Relaxed structures from a DFT study of H at the coincidence interface of Cu(111) with O-terminated α-quartz SiO2(0001)

They can include metastable forms and reference structures, such as a clean host or a free molecule. Learned potentials proposed many of the starting structures, and made any amorphous part.

A periodic cell (Cu86HO36Si15), relaxed in r2SCAN with the first 21 atoms held:
138
Lattice="7.585 4.3792 0 -7.585 4.3792 0 0.9284 1.6236 25.1475" pbc="T T T"
Si -5.202 5.273 21.644
Si -0.145 5.273 21.644
Si 4.911 5.273 21.644
O -0.626 3.957 22.442
O 4.431 3.957 22.442
O 1.903 8.336 22.442
O -5.014 6.44 22.781
O 0.042 6.44 22.781
O 5.099 6.44 22.781
Cu -2.304 3.803 23.806
Cu 2.752 3.803 23.806
Cu 0.224 8.182 23.806
Cu 0.218 3.717 24.172
Cu -6.228 5.935 24.248
Cu -3.625 5.899 24.156
Cu -1.172 5.935 24.248
Cu 1.432 5.899 24.156
Cu 3.885 5.936 24.248
Cu 6.489 5.899 24.156
Cu -2.31 8.096 24.172
Cu 2.747 8.097 24.172
Cu -2.041 1.408 1.008
Cu 0.513 1.426 1.024
Cu -3.315 3.571 0.99
Cu 1.741 3.57 0.99
Cu -4.572 5.788 1.011
Cu -2.015 5.806 1.019
Cu 0.485 5.791 1.008
Cu 3.044 5.808 1.018
Cu -0.786 7.951 0.993
Cu -5.824 3.582 1.079
Cu -0.766 3.582 1.073
Cu 4.288 3.582 1.073
Cu -2.039 2.87 3.084
Cu 0.506 2.874 3.111
Cu 3.012 2.87 3.09
Cu -5.823 5.065 3.097
Cu -3.297 5.056 3.075
Cu -0.764 5.068 3.083
Cu 1.761 5.061 3.068
Cu 4.294 5.066 3.084
Cu 6.819 5.058 3.083
Cu -2.024 7.251 3.105
Cu 0.486 7.252 3.097
Cu 3.036 7.251 3.112
Cu -0.767 2.148 5.147
Cu -2.029 4.338 5.135
Cu 3.025 4.342 5.135
Cu -3.302 6.525 5.14
Cu 1.76 6.529 5.146
Cu 1.765 2.148 5.173
Cu -4.558 4.342 5.168
Cu 5.556 4.338 5.164
Cu 0.503 4.354 5.156
Cu -0.766 6.531 5.169
Cu 4.307 6.524 5.162
Cu 0.496 8.719 5.164
Cu 0.51 1.419 7.224
Cu -3.283 3.621 7.219
Cu -0.769 3.622 7.188
Cu 1.772 3.621 7.219
Cu 4.282 3.605 7.195
Cu -2.042 5.803 7.192
Cu 3.032 5.799 7.185
Cu 1.762 8.01 7.226
Cu -4.571 5.797 7.256
Cu 0.508 5.829 7.25
Cu 5.581 5.802 7.252
Cu -0.75 8.004 7.254
Cu 0.476 2.91 9.194
Cu 4.275 5.044 9.237
Cu -0.803 5.086 9.237
Cu 3.034 7.238 9.192
Cu -2.054 7.256 9.236
Cu -2.004 2.891 9.326
Cu 3.029 2.882 9.3
Cu -3.296 5.086 9.295
Cu 1.777 5.099 9.319
Cu 6.889 5.106 9.363
Cu 0.554 7.315 9.363
H 0.863 8.939 10.111
Cu 1.656 2.041 11.1
Cu -4.716 4.328 11.09
Cu 0.385 4.315 11.188
Cu 5.443 4.322 11.219
Cu -0.856 6.459 11.222
Cu 4.198 6.462 11.19
Cu -2.157 4.297 11.417
Cu 2.923 4.263 11.419
Cu -3.4 6.486 11.434
Cu -0.853 2.149 11.478
Cu 1.7 6.482 11.464
Cu 0.391 8.661 11.586
Cu 3.516 7.621 13.244
Cu 1.051 3.2 13.252
Cu -1.511 7.603 13.319
O -2.483 4.121 13.405
O 2.606 4.129 13.411
O -0.523 2.297 13.483
O -3.06 6.66 13.46
O 1.982 6.662 13.471
O 0.06 8.508 13.484
Si -2.686 5.386 14.388
Si 2.375 5.391 14.395
Si 7.429 5.425 14.437
O 1.221 1.404 15.216
O -1.31 5.75 15.177
O 3.74 5.761 15.195
O -3.844 5.038 15.467
O 1.213 5.025 15.465
O 6.267 5.064 15.5
Si -0.175 5.299 16.242
Si -5.222 5.306 16.262
Si 4.868 5.319 16.266
O -0.63 3.922 16.944
O 1.907 8.301 16.947
O 4.433 3.931 16.956
O -5.023 6.476 17.349
O 0.017 6.485 17.317
O 5.05 6.5 17.345
Si 0.96 7.579 18.046
Si -1.57 3.208 18.054
Si 3.497 3.206 18.062
O -2.507 4.323 18.742
O 2.543 4.31 18.744
O 0.016 8.688 18.736
O -0.616 2.473 19.124
O -3.133 6.868 19.142
O 1.908 6.851 19.126
Si 2.391 5.487 19.848
Si 7.448 5.485 19.843
Si -2.662 5.494 19.852
O -6.291 5.747 20.538
O -1.23 5.755 20.542
O 3.822 5.753 20.541
O -3.769 5.029 20.924
O 1.288 5.025 20.926
O 6.342 5.026 20.92

A periodic cell (Cu86HO36Si15), relaxed in r2SCAN with the first 21 atoms held:
138
Lattice="7.585 4.3792 0 -7.585 4.3792 0 0.9284 1.6236 25.1475" pbc="T T T"
Si -5.202 5.273 21.644
Si -0.145 5.273 21.644
Si 4.911 5.273 21.644
O -0.626 3.957 22.442
O 4.431 3.957 22.442
O 1.903 8.336 22.442
O -5.014 6.44 22.781
O 0.042 6.44 22.781
O 5.099 6.44 22.781
Cu -2.304 3.803 23.806
Cu 2.752 3.803 23.806
Cu 0.224 8.182 23.806
Cu 0.218 3.717 24.172
Cu -6.228 5.935 24.248
Cu -3.625 5.899 24.156
Cu -1.172 5.935 24.248
Cu 1.432 5.899 24.156
Cu 3.885 5.936 24.248
Cu 6.489 5.899 24.156
Cu -2.31 8.096 24.172
Cu 2.747 8.097 24.172
Cu -2.073 1.384 1.013
Cu 0.48 1.401 1.034
Cu -3.34 3.544 0.986
Cu 1.716 3.544 0.986
Cu -4.602 5.763 1.011
Cu -2.048 5.78 1.037
Cu 0.455 5.764 1.014
Cu 3.01 5.779 1.034
Cu -0.812 7.923 0.987
Cu -5.853 3.557 1.08
Cu -0.796 3.558 1.08
Cu 4.262 3.557 1.081
Cu -2.098 2.827 3.098
Cu 0.447 2.828 3.115
Cu 2.959 2.824 3.095
Cu -5.88 5.019 3.097
Cu -3.355 5.01 3.085
Cu -0.823 5.022 3.103
Cu 1.705 5.01 3.085
Cu 4.237 5.018 3.101
Cu 6.76 5.011 3.088
Cu -2.078 7.206 3.123
Cu 0.43 7.204 3.1
Cu 2.977 7.203 3.115
Cu -0.854 2.086 5.161
Cu 1.678 2.081 5.171
Cu -4.647 4.27 5.168
Cu -2.117 4.278 5.163
Cu 0.416 4.278 5.173
Cu 2.946 4.268 5.161
Cu 5.477 4.276 5.184
Cu -3.38 6.459 5.161
Cu -0.843 6.463 5.191
Cu 1.677 6.456 5.161
Cu 4.213 6.458 5.176
Cu 0.413 8.651 5.164
Cu 0.379 1.34 7.222
Cu -3.402 3.53 7.236
Cu -0.882 3.545 7.226
Cu 1.658 3.53 7.236
Cu 4.19 3.525 7.232
Cu -4.671 5.715 7.235
Cu -2.139 5.726 7.237
Cu 2.924 5.708 7.22
Cu 1.64 7.894 7.229
Cu 0.393 5.72 7.274
Cu 5.451 5.725 7.266
Cu -0.864 7.913 7.272
Cu -2.142 2.811 9.331
Cu 0.345 2.792 9.254
Cu 2.914 2.786 9.306
Cu -5.989 4.948 9.26
Cu -3.418 4.985 9.308
Cu -0.932 4.996 9.332
Cu 1.657 4.976 9.324
Cu 4.15 4.95 9.301
Cu 2.88 7.148 9.254
Cu -2.158 7.165 9.319
Cu 6.688 4.987 9.366
Cu 0.352 7.143 9.404
Cu 1.606 2.011 11.203
Cu -4.733 4.234 11.23
Cu 0.324 4.261 11.247
Cu 4.133 6.397 11.241
Cu 5.373 4.245 11.334
Cu -0.909 2.037 11.444
Cu -2.201 4.191 11.436
Cu 2.853 4.22 11.432
Cu -3.494 6.421 11.393
Cu 1.628 6.421 11.432
Cu 0.337 8.593 11.413
Cu -0.974 6.421 11.456
O -2.485 6.717 13.061
Cu 1.027 3.13 13.31
O -0.506 2.094 13.425
O -2.401 4.138 13.441
O 2.608 4.056 13.441
Cu 3.614 7.603 13.356
O 0.186 8.352 13.482
O 2.036 6.648 13.585
H 0.85 7.641 13.718
Si -2.463 5.575 14.211
Si 2.458 5.318 14.439
Si 7.492 5.279 14.426
O 3.87 5.685 15.146
O -1.126 5.791 15.104
O -6.313 5.752 15.163
O -3.732 5.445 15.257
O 6.371 4.948 15.518
O 1.341 4.964 15.546
Si -5.072 5.444 16.164
Si -0.062 5.384 16.239
Si 4.991 5.315 16.258
O 2.165 8.421 16.915
O -0.554 4.088 17.049
O 4.543 4.006 17.066
O 5.176 6.59 17.221
O 0.188 6.662 17.185
O -4.984 6.61 17.265
Si 1.131 7.714 17.972
Si -1.528 3.283 18.052
Si 3.524 3.273 18.081
O -2.537 4.339 18.733
O 2.549 4.37 18.739
O 0.15 8.804 18.654
O -0.621 2.522 19.144
O 1.985 6.929 19.094
O -3.177 6.875 19.178
Si 7.461 5.52 19.825
Si 2.399 5.551 19.837
Si -2.679 5.497 19.859
O -1.246 5.749 20.549
O -6.301 5.781 20.567
O 3.82 5.781 20.558
O -3.776 5.009 20.929
O 6.324 5.016 20.861
O 1.276 5.085 20.892

A periodic cell (Cu86HO36Si15), relaxed in r2SCAN with the first 21 atoms held:
138
Lattice="7.585 4.3792 0 -7.585 4.3792 0 0.9284 1.6236 25.1475" pbc="T T T"
Si -5.202 5.273 21.644
Si -0.145 5.273 21.644
Si 4.911 5.273 21.644
O -0.626 3.957 22.442
O 4.431 3.957 22.442
O 1.903 8.336 22.442
O -5.014 6.44 22.781
O 0.042 6.44 22.781
O 5.099 6.44 22.781
Cu -2.304 3.803 23.806
Cu 2.752 3.803 23.806
Cu 0.224 8.182 23.806
Cu 0.218 3.717 24.172
Cu -6.228 5.935 24.248
Cu -3.625 5.899 24.156
Cu -1.172 5.935 24.248
Cu 1.432 5.899 24.156
Cu 3.885 5.936 24.248
Cu 6.489 5.899 24.156
Cu -2.31 8.096 24.172
Cu 2.747 8.097 24.172
Cu -2.063 1.387 1.013
Cu 0.491 1.404 1.031
Cu -3.332 3.546 0.988
Cu 1.724 3.547 0.988
Cu -4.591 5.766 1.012
Cu -2.038 5.783 1.034
Cu 0.465 5.766 1.015
Cu 3.02 5.782 1.032
Cu -0.804 7.926 0.988
Cu -5.844 3.56 1.079
Cu -0.787 3.561 1.079
Cu 4.271 3.559 1.08
Cu -2.08 2.831 3.097
Cu 0.466 2.832 3.115
Cu 2.977 2.829 3.096
Cu -5.861 5.025 3.098
Cu -3.336 5.015 3.085
Cu -0.804 5.025 3.101
Cu 1.723 5.015 3.086
Cu 4.254 5.023 3.1
Cu 6.778 5.015 3.085
Cu -2.06 7.21 3.12
Cu 0.448 7.209 3.099
Cu 2.995 7.209 3.116
Cu -0.825 2.09 5.159
Cu 1.708 2.089 5.175
Cu -4.618 4.279 5.171
Cu -2.089 4.282 5.162
Cu 0.444 4.284 5.174
Cu 2.972 4.277 5.162
Cu 5.503 4.282 5.178
Cu -3.353 6.466 5.161
Cu -0.816 6.469 5.186
Cu 1.704 6.465 5.162
Cu 4.239 6.466 5.176
Cu 0.441 8.659 5.162
Cu 0.419 1.349 7.222
Cu -3.365 3.541 7.241
Cu -0.844 3.547 7.223
Cu 1.697 3.542 7.245
Cu 4.223 3.535 7.229
Cu -4.633 5.727 7.246
Cu -2.103 5.731 7.231
Cu 2.956 5.722 7.221
Cu 1.679 7.908 7.23
Cu 0.431 5.729 7.269
Cu 5.486 5.732 7.257
Cu -0.827 7.921 7.262
Cu -2.1 2.814 9.33
Cu 0.395 2.798 9.259
Cu 2.962 2.802 9.325
Cu -5.943 4.963 9.27
Cu -3.371 5.002 9.322
Cu -0.88 4.989 9.31
Cu 1.7 4.996 9.34
Cu 4.184 4.971 9.288
Cu 6.738 5.001 9.347
Cu -2.115 7.174 9.296
Cu 2.922 7.166 9.263
Cu 0.412 7.158 9.388
Cu 1.657 2.014 11.223
Cu -4.695 4.263 11.24
Cu 4.175 6.41 11.242
Cu 0.375 4.259 11.252
Cu 5.416 4.267 11.28
Cu -0.861 2.053 11.447
Cu -2.156 4.207 11.426
Cu 2.901 4.224 11.445
Cu -0.915 6.403 11.355
Cu -3.408 6.453 11.434
Cu 0.363 8.593 11.425
Cu 1.659 6.443 11.483
O -2.404 6.774 13.167
Cu 1.082 3.127 13.327
Cu 3.62 7.612 13.344
O -0.478 2.151 13.447
O -2.408 4.17 13.417
O 2.677 4.02 13.459
O 2.089 6.608 13.487
O -0.149 8.314 13.487
H -0.929 7.712 13.579
Si -2.448 5.567 14.251
Si 2.485 5.325 14.401
Si 7.433 5.287 14.423
O -6.277 5.597 15.054
O 3.875 5.726 15.147
O -1.117 5.767 15.147
O -3.712 5.411 15.289
O 1.363 4.968 15.51
O 6.378 5.041 15.598
Si -5.084 5.406 16.143
Si -0.024 5.354 16.249
Si 4.959 5.352 16.29
O -0.519 4.041 17.039
O 2.171 8.417 16.953
O 4.508 4.014 17.05
O 2.549 2.246 17.199
O 0.216 6.62 17.214
O 5.121 6.61 17.275
Si 3.481 3.264 18.047
Si 1.133 7.699 17.994
Si -1.518 3.283 18.06
O -2.499 4.365 18.733
O 2.519 4.363 18.724
O 0.136 8.781 18.666
O -0.619 2.51 19.148
O -3.219 6.861 19.145
O 1.99 6.93 19.124
Si 2.396 5.536 19.837
Si 7.46 5.508 19.83
Si -2.679 5.514 19.858
O 3.821 5.757 20.549
O -6.298 5.775 20.563
O -1.253 5.776 20.561
O -3.774 5.014 20.928
O 6.328 5.012 20.873
O 1.273 5.07 20.893

A slab (Cu86HO36Si15), relaxed in r2SCAN with the first 21 atoms held:
138
Lattice="7.585 4.3792 0 -7.585 4.3792 0 0 0 38.24" pbc="T T F"
Si -5.202 5.273 15.037
Si -0.145 5.273 15.037
Si 4.911 5.273 15.037
O -5.682 3.957 15.834
O -0.626 3.957 15.834
O 4.431 3.957 15.834
O -2.486 2.061 16.173
O 2.571 2.061 16.173
O 0.042 6.44 16.173
Cu -2.304 3.803 17.198
Cu 2.752 3.803 17.198
Cu 0.224 8.182 17.198
Cu -1.096 1.52 17.548
Cu -3.625 5.899 17.548
Cu 1.432 5.899 17.548
Cu 1.357 1.556 17.64
Cu -4.838 3.718 17.564
Cu 0.218 3.717 17.564
Cu 5.275 3.717 17.564
Cu -1.172 5.935 17.64
Cu 3.885 5.936 17.64
H 3.155 4.62 5.849
O -3.022 5.679 6.396
O -2.343 6.914 6.419
O -0.458 1.399 6.459
O 2.468 4.884 6.465
O -0.654 2.789 7.207
Si 2.665 4.556 8.025
Si -2.939 6.271 7.997
Si -0.241 1.472 8.072
O 3.539 3.155 8.203
O -1.402 6.017 8.611
O 1.212 1.35 8.691
O 1.156 4.777 8.669
O 3.609 5.632 8.821
O -3.772 5.146 8.886
O -1.322 0.768 9.016
Si -0.177 5.331 9.454
Si -5.144 5.354 9.69
Si 4.85 5.343 9.8
O -0.71 4.001 10.247
O -5.527 3.987 10.448
O 4.612 3.979 10.637
O 0.24 6.458 10.559
O -2.586 2.209 10.806
O 2.589 2.168 10.782
Si -1.556 3.282 11.417
Si 1.022 7.586 11.4
Si 3.509 3.238 11.552
O 0.016 8.669 12.09
O 2.513 4.349 12.164
O -2.459 4.377 12.185
O -0.563 2.497 12.447
O 1.864 6.884 12.595
O -3.239 6.882 12.719
Si -0.132 1.11 13.172
Si -2.673 5.502 13.309
Si 2.373 5.516 13.263
O 1.294 1.345 13.926
O -1.238 5.797 13.984
O 3.797 5.771 13.981
O 6.334 5.071 14.28
O -3.74 4.975 14.406
O 1.296 5.015 14.365
Cu 0.137 0.81 19.531
Cu -1.118 3.028 19.549
Cu 3.939 3.026 19.549
Cu -2.39 5.19 19.533
Cu 2.666 5.188 19.531
Cu 1.41 7.407 19.55
Cu -3.618 3.045 19.563
Cu 1.436 3.045 19.562
Cu -4.899 5.2 19.614
Cu 0.159 5.2 19.615
Cu 5.214 5.199 19.613
Cu -1.091 7.425 19.562
Cu -2.374 2.298 21.626
Cu 0.151 2.293 21.619
Cu 2.681 2.299 21.627
Cu -6.18 4.484 21.627
Cu -3.632 4.486 21.647
Cu -1.121 4.484 21.629
Cu 3.935 4.481 21.63
Cu -2.374 6.673 21.62
Cu 0.152 6.679 21.627
Cu 2.681 6.67 21.616
Cu 1.424 4.484 21.651
Cu 6.479 4.487 21.65
Cu -1.111 1.571 23.703
Cu 1.417 1.567 23.692
Cu -4.905 3.756 23.682
Cu -2.369 3.755 23.699
Cu 0.152 3.756 23.695
Cu 2.685 3.751 23.708
Cu 5.209 3.756 23.695
Cu -3.638 5.95 23.695
Cu -1.106 5.947 23.696
Cu 1.418 5.949 23.696
Cu 3.948 5.944 23.688
Cu 0.156 8.135 23.702
Cu -3.636 3.026 25.741
Cu 0.155 0.84 25.766
Cu -1.108 3.03 25.773
Cu 1.418 3.024 25.765
Cu 3.95 3.026 25.77
Cu -4.903 5.218 25.753
Cu -2.369 5.218 25.755
Cu 0.158 5.217 25.768
Cu 2.686 5.216 25.756
Cu 5.21 5.217 25.769
Cu -1.107 7.409 25.765
Cu 1.419 7.409 25.758
Cu -2.375 2.305 27.828
Cu 0.163 2.3 27.831
Cu 2.689 2.301 27.831
Cu -6.162 4.492 27.82
Cu -3.63 4.486 27.799
Cu -1.105 4.492 27.831
Cu 1.429 4.488 27.822
Cu 3.951 4.488 27.831
Cu 6.482 4.488 27.83
Cu -2.364 6.675 27.821
Cu 0.16 6.677 27.832
Cu 2.693 6.679 27.801
Cu -4.926 3.777 29.825
Cu -1.089 1.562 29.866
Cu 1.429 1.58 29.888
Cu -2.341 3.748 29.882
Cu 0.164 3.752 29.867
Cu 2.687 3.775 29.899
Cu 5.225 3.758 29.867
Cu -1.12 5.941 29.899
Cu 1.396 5.928 29.868
Cu 3.975 5.929 29.877
Cu -3.628 5.986 29.865
Cu 0.153 8.129 29.886
Cu -3.679 4.468 31.716
Cu 2.701 6.738 31.715

A slab (Cu87O36Si15), relaxed in r2SCAN with the first 21 atoms held:
138
Lattice="7.585 4.3792 0 -7.585 4.3792 0 0 0 38.24" pbc="T T F"
Si -5.202 5.273 15.037
Si -0.145 5.273 15.037
Si 4.911 5.273 15.037
O -5.682 3.957 15.834
O -0.626 3.957 15.834
O 4.431 3.957 15.834
O -2.486 2.061 16.173
O 2.571 2.061 16.173
O 0.042 6.44 16.173
Cu -2.304 3.803 17.198
Cu 2.752 3.803 17.198
Cu 0.224 8.182 17.198
Cu -1.096 1.52 17.548
Cu -3.625 5.899 17.548
Cu 1.432 5.899 17.548
Cu 1.357 1.556 17.64
Cu -4.838 3.718 17.564
Cu 0.218 3.717 17.564
Cu 5.275 3.717 17.564
Cu -1.172 5.935 17.64
Cu 3.885 5.936 17.64
O 2.517 4.783 6.427
O -2.993 5.657 6.404
O -2.319 6.855 6.392
O -0.469 1.525 6.476
O -0.67 2.852 7.271
Si 2.68 4.555 7.981
Si -2.929 6.261 8.019
Si -0.239 1.507 8.096
O 3.59 3.149 8.219
O -1.39 6.007 8.607
O 1.222 1.365 8.684
O 1.175 4.762 8.7
O 3.61 5.624 8.822
O -3.767 5.13 8.892
O -1.314 0.774 9.018
Si -0.162 5.322 9.458
Si -5.142 5.353 9.69
Si 4.847 5.34 9.796
O -0.715 3.997 10.251
O -5.54 3.99 10.444
O 4.625 3.979 10.648
O 0.23 6.455 10.569
O -2.587 2.204 10.807
O 2.598 2.164 10.782
Si -1.561 3.278 11.419
Si 1.018 7.584 11.4
Si 3.515 3.239 11.551
O 0.014 8.666 12.097
O 2.514 4.346 12.166
O -2.464 4.373 12.19
O -0.567 2.496 12.453
O 1.866 6.884 12.594
O -3.242 6.88 12.724
Si -0.133 1.109 13.174
Si -2.674 5.5 13.31
Si 2.373 5.515 13.261
O 1.293 1.345 13.929
O -1.239 5.796 13.986
O 3.796 5.771 13.983
O 6.336 5.07 14.287
O -3.738 4.973 14.412
O 1.297 5.018 14.367
Cu 0.137 0.809 19.531
Cu -1.118 3.028 19.55
Cu -2.39 5.189 19.532
Cu 2.666 5.188 19.531
Cu 1.41 7.406 19.55
Cu -3.618 3.045 19.562
Cu 1.436 3.045 19.562
Cu 3.94 3.025 19.55
Cu -4.899 5.201 19.614
Cu 0.159 5.199 19.615
Cu 5.214 5.199 19.614
Cu -1.091 7.425 19.563
Cu -2.374 2.298 21.628
Cu 0.152 2.292 21.62
Cu 2.682 2.299 21.628
Cu -6.178 4.483 21.626
Cu -3.632 4.485 21.646
Cu -1.12 4.484 21.631
Cu 3.935 4.481 21.631
Cu -2.373 6.672 21.619
Cu 0.153 6.677 21.627
Cu 2.682 6.671 21.614
Cu 1.426 4.483 21.651
Cu 6.48 4.487 21.65
Cu -1.11 1.571 23.704
Cu 1.419 1.567 23.691
Cu -4.902 3.756 23.684
Cu -2.369 3.756 23.7
Cu 0.154 3.756 23.693
Cu 2.687 3.752 23.711
Cu 5.211 3.755 23.694
Cu -3.635 5.949 23.694
Cu -1.106 5.947 23.699
Cu 1.421 5.949 23.694
Cu 3.948 5.945 23.691
Cu 0.158 8.134 23.7
Cu -3.634 3.027 25.749
Cu -4.899 5.22 25.75
Cu 0.155 0.841 25.762
Cu -1.108 3.032 25.77
Cu 1.419 3.024 25.764
Cu 3.953 3.025 25.77
Cu -2.367 5.22 25.762
Cu 0.162 5.218 25.766
Cu 2.686 5.215 25.763
Cu 5.21 5.217 25.766
Cu -1.105 7.41 25.765
Cu 1.422 7.406 25.755
Cu -2.365 2.3 27.834
Cu 0.158 2.302 27.828
Cu 2.69 2.302 27.833
Cu -6.16 4.492 27.806
Cu -3.628 4.491 27.805
Cu -1.099 4.495 27.827
Cu 1.429 4.486 27.828
Cu 3.954 4.486 27.828
Cu 6.481 4.494 27.827
Cu -2.36 6.68 27.827
Cu 0.162 6.68 27.834
Cu 2.692 6.678 27.807
Cu -4.894 3.762 29.805
Cu -1.081 1.56 29.904
Cu 1.417 1.612 29.88
Cu -2.328 3.747 29.881
Cu 0.161 3.761 29.872
Cu 2.69 3.785 29.905
Cu 5.219 3.76 29.872
Cu -1.123 5.938 29.904
Cu 1.397 5.926 29.881
Cu 3.985 5.923 29.881
Cu -3.624 5.991 29.877
Cu 0.125 8.127 29.883
Cu -6.109 4.474 31.745
Cu -3.67 4.474 31.745
Cu 2.697 6.737 31.744

A slab (Cu86HO36Si15), relaxed in r2SCAN with the first 21 atoms held:
138
Lattice="7.585 4.3792 0 -7.585 4.3792 0 0 0 38.24" pbc="T T F"
Si -5.202 5.273 15.037
Si -0.145 5.273 15.037
Si 4.911 5.273 15.037
O -5.682 3.957 15.834
O -0.626 3.957 15.834
O 4.431 3.957 15.834
O -2.486 2.061 16.173
O 2.571 2.061 16.173
O 0.042 6.44 16.173
Cu -2.304 3.803 17.198
Cu 2.752 3.803 17.198
Cu 0.224 8.182 17.198
Cu -1.096 1.52 17.548
Cu -3.625 5.899 17.548
Cu 1.432 5.899 17.548
Cu 1.357 1.556 17.64
Cu -4.838 3.718 17.564
Cu 0.218 3.717 17.564
Cu 5.275 3.717 17.564
Cu -1.172 5.935 17.64
Cu 3.885 5.936 17.64
O -0.529 1.843 6.511
O -3.055 6.22 6.51
O 2 6.22 6.511
O -0.757 3.021 7.588
O 4.301 3.02 7.586
O 1.772 7.399 7.586
Si -0.219 1.565 8.075
Si -2.747 5.943 8.075
Si 2.31 5.943 8.075
O 1.274 1.398 8.604
O -1.254 5.776 8.605
O 3.803 5.777 8.604
O -3.751 5.067 8.982
O 1.307 5.067 8.983
O 6.363 5.067 8.983
Si -5.2 5.302 9.67
Si -0.143 5.301 9.671
Si 4.913 5.302 9.67
O -5.66 3.914 10.361
O -0.602 3.913 10.362
O 4.454 3.913 10.361
O -2.517 2.095 10.78
O 2.54 2.095 10.78
O 0.012 6.473 10.781
Si -1.57 3.214 11.458
Si 3.487 3.214 11.458
Si 0.958 7.593 11.458
O -2.508 4.341 12.132
O 2.548 4.34 12.132
O 0.019 8.719 12.132
O -0.626 2.504 12.563
O -3.153 6.884 12.562
O 1.904 6.885 12.562
Si -0.14 1.124 13.245
Si -2.668 5.504 13.244
Si 2.389 5.504 13.244
O 1.29 1.38 13.949
O -1.238 5.76 13.949
O 3.818 5.76 13.949
O -3.767 5.025 14.328
O 1.29 5.025 14.328
O 6.346 5.025 14.329
Cu 0.137 0.809 19.529
Cu -1.118 3.027 19.549
Cu -2.391 5.188 19.531
Cu 2.665 5.189 19.531
Cu 1.41 7.405 19.549
Cu -3.619 3.045 19.562
Cu 1.436 3.045 19.563
Cu 3.938 3.026 19.55
Cu -4.899 5.2 19.614
Cu 0.158 5.2 19.615
Cu 5.213 5.199 19.614
Cu -1.091 7.425 19.563
Cu -2.375 2.298 21.626
Cu 0.151 2.291 21.619
Cu 2.681 2.299 21.628
Cu -6.179 4.483 21.625
Cu -3.633 4.484 21.648
Cu -1.122 4.483 21.63
Cu 3.934 4.482 21.631
Cu 6.48 4.486 21.65
Cu -2.375 6.671 21.619
Cu 0.153 6.678 21.628
Cu 2.682 6.67 21.617
Cu 1.424 4.484 21.65
Cu -1.112 1.571 23.701
Cu 1.417 1.565 23.691
Cu -4.905 3.756 23.687
Cu -2.369 3.754 23.702
Cu 0.152 3.755 23.692
Cu 2.685 3.751 23.708
Cu 5.209 3.756 23.692
Cu -3.637 5.949 23.696
Cu -1.107 5.947 23.696
Cu 1.42 5.949 23.696
Cu 3.949 5.944 23.692
Cu 0.158 8.136 23.701
Cu -3.635 3.026 25.747
Cu 0.151 0.843 25.762
Cu -1.107 3.03 25.775
Cu 1.417 3.023 25.761
Cu 3.952 3.025 25.766
Cu -4.903 5.22 25.756
Cu -2.366 5.22 25.758
Cu 0.16 5.217 25.762
Cu 2.687 5.214 25.759
Cu 5.211 5.216 25.771
Cu -1.105 7.411 25.761
Cu 1.418 7.408 25.762
Cu -2.375 2.305 27.834
Cu 0.164 2.303 27.834
Cu 2.693 2.308 27.835
Cu -6.17 4.497 27.808
Cu -3.628 4.493 27.797
Cu -1.098 4.495 27.827
Cu 1.428 4.487 27.821
Cu 3.952 4.484 27.829
Cu 6.483 4.487 27.833
Cu -2.36 6.68 27.82
Cu 0.158 6.673 27.837
Cu 2.689 6.676 27.8
Cu -4.922 3.779 29.795
Cu -1.097 1.569 29.864
Cu 1.431 1.579 29.885
Cu -2.351 3.77 29.876
Cu 0.163 3.757 29.869
Cu 2.689 3.773 29.906
Cu 5.222 3.761 29.869
Cu -1.114 5.944 29.908
Cu 1.412 5.931 29.889
Cu 3.952 5.933 29.878
Cu -3.619 5.976 29.883
Cu 0.158 8.131 29.886
Cu -3.721 4.466 31.766
Cu 2.672 6.794 31.769
H -4.291 3.429 32.894
